Relaxed surfaces of Cu3AsS4 (P-43m)

Miller indices refer to the conventional cell with roughly a = 5.3 Å. A slab's termination, or an adsorbate's site, needn't be the most stable one. Unless it was free, the lattice is the bulk crystal's, which may come from another functional.

A (110) slab with O2H added as an adsorbate (As6Cu18HO2S24), relaxed in RPBE with the first 24 atoms held:
51
Lattice="5.3877 7.6194 0 -5.3877 7.6194 0 0 0 23.6968" pbc="T T F"
S 1.456 3.81 5.748
S 1.456 11.429 5.748
S -4.197 7.619 5.896
S 1.191 7.619 5.896
Cu -3.072 5.718 6.352
Cu 2.315 5.718 6.352
Cu -3.072 9.521 6.352
Cu 2.315 9.521 6.352
Cu 0.135 3.81 7.571
Cu 0.135 11.429 7.571
S -1.343 1.989 7.747
S -1.343 5.631 7.747
S -1.343 9.608 7.747
S -1.343 13.25 7.747
As -0.031 7.619 7.794
As 5.356 7.619 7.794
S 1.37 3.81 9.63
S 1.37 11.429 9.63
Cu -2.694 5.715 9.662
Cu 2.694 5.715 9.662
S -4.018 7.619 9.695
S 1.37 7.619 9.695
Cu -2.694 9.524 9.662
Cu 2.694 9.524 9.662
As 0.015 3.805 11.532
As 0.012 11.433 11.535
S -1.373 5.749 11.556
S 4.012 5.735 11.572
Cu -0.03 7.625 11.564
Cu 5.37 7.617 11.564
S -1.382 9.488 11.562
S 4.016 9.505 11.574
S 1.37 3.792 13.429
S 1.339 7.629 13.414
S 1.369 11.451 13.437
Cu -2.625 5.735 13.52
Cu 2.699 5.736 13.528
S -4.044 7.612 13.454
Cu -2.634 9.488 13.533
Cu 2.705 9.517 13.53
Cu -0.381 3.818 14.899
Cu -0.388 11.417 14.904
As 5.209 7.618 15.236
S -1.289 5.833 15.409
S -1.312 9.423 15.423
S 3.979 5.724 15.474
As 0.166 7.653 15.466
S 3.992 9.514 15.489
H -3.117 6.487 16.788
O -4.561 7.755 16.792
O -4.024 6.46 17.184

A (110) slab with O2H added as an adsorbate (As6Cu18HO2S24), relaxed in RPBE with the first 24 atoms held:
51
Lattice="5.3877 7.6194 0 -5.3877 7.6194 0 0 0 23.6968" pbc="T T F"
S 1.456 3.81 5.748
S 1.456 11.429 5.748
S -4.197 7.619 5.896
S 1.191 7.619 5.896
Cu -3.072 5.718 6.352
Cu 2.315 5.718 6.352
Cu -3.072 9.521 6.352
Cu 2.315 9.521 6.352
Cu 0.135 3.81 7.571
Cu 0.135 11.429 7.571
S -1.343 1.989 7.747
S -1.343 5.631 7.747
S -1.343 9.608 7.747
S -1.343 13.25 7.747
As -0.031 7.619 7.794
As 5.356 7.619 7.794
S 1.37 3.81 9.63
S 1.37 11.429 9.63
Cu -2.694 5.715 9.662
Cu 2.694 5.715 9.662
S -4.018 7.619 9.695
S 1.37 7.619 9.695
Cu -2.694 9.524 9.662
Cu 2.694 9.524 9.662
As 0.013 3.805 11.532
As 0.013 11.436 11.533
S 4.012 5.737 11.575
S -1.376 5.75 11.558
Cu -0.03 7.621 11.564
Cu 5.365 7.62 11.558
S -1.377 9.491 11.558
S 4.012 9.504 11.577
S 1.373 3.794 13.429
S 1.328 7.623 13.421
S 1.371 11.454 13.434
Cu -2.612 5.729 13.535
Cu 2.693 5.739 13.531
S -4.028 7.62 13.452
Cu -2.615 9.513 13.532
Cu 2.686 9.509 13.528
Cu -0.385 3.839 14.892
Cu -0.386 11.416 14.901
As 5.228 7.62 15.186
S -1.317 5.821 15.434
S -1.317 9.429 15.43
S 3.99 5.73 15.472
As 0.136 7.625 15.475
S 3.994 9.521 15.473
O -4.326 7.643 16.591
O -5.063 7.659 17.857
H 0.318 1 18.048

A (110) slab with O2H added as an adsorbate (As6Cu18HO2S24), relaxed in RPBE with the first 24 atoms held:
51
Lattice="5.3877 7.6194 0 -5.3877 7.6194 0 0 0 23.6968" pbc="T T F"
As -5.285 7.619 5.708
As 0.103 7.619 5.708
S -1.332 5.817 5.792
S 4.055 5.817 5.792
S -1.332 9.422 5.792
S 4.055 9.422 5.792
Cu -0.391 3.81 6.265
Cu -0.391 11.429 6.265
S 1.377 3.81 7.736
Cu -2.677 5.759 7.673
Cu 2.711 5.759 7.673
Cu -2.677 9.48 7.673
Cu 2.711 9.48 7.673
S 1.377 11.429 7.736
S -4.058 7.619 7.756
S 1.33 7.619 7.756
Cu 0 0 9.63
As 0 3.81 9.63
S -1.37 5.747 9.63
S 4.018 5.747 9.63
Cu 0 7.619 9.63
S -1.37 9.492 9.63
S 4.018 9.492 9.63
As 0 11.429 9.63
S 1.362 3.806 11.541
Cu -2.677 5.686 11.529
Cu 2.708 5.719 11.55
S -3.988 7.61 11.488
S 1.405 7.629 11.494
Cu -2.681 9.514 11.544
Cu 2.714 9.561 11.536
S 1.319 11.432 11.551
S -1.365 5.615 13.444
As -0.018 7.605 13.393
As 5.355 7.63 13.39
S -1.281 9.613 13.41
S -1.305 13.242 13.438
S -1.381 2.004 13.471
Cu 0.081 3.798 13.497
Cu 0.167 11.436 13.699
Cu -3.085 5.757 14.836
Cu -3.007 9.436 14.788
Cu 2.385 5.809 14.857
Cu 2.283 9.512 14.864
S 1.523 3.804 15.319
S -4.239 7.633 15.315
S 1.149 7.622 15.33
S 1.516 11.449 15.502
H -1.234 3.993 16.625
O 0.639 3.609 16.809
O -0.484 4.55 16.933
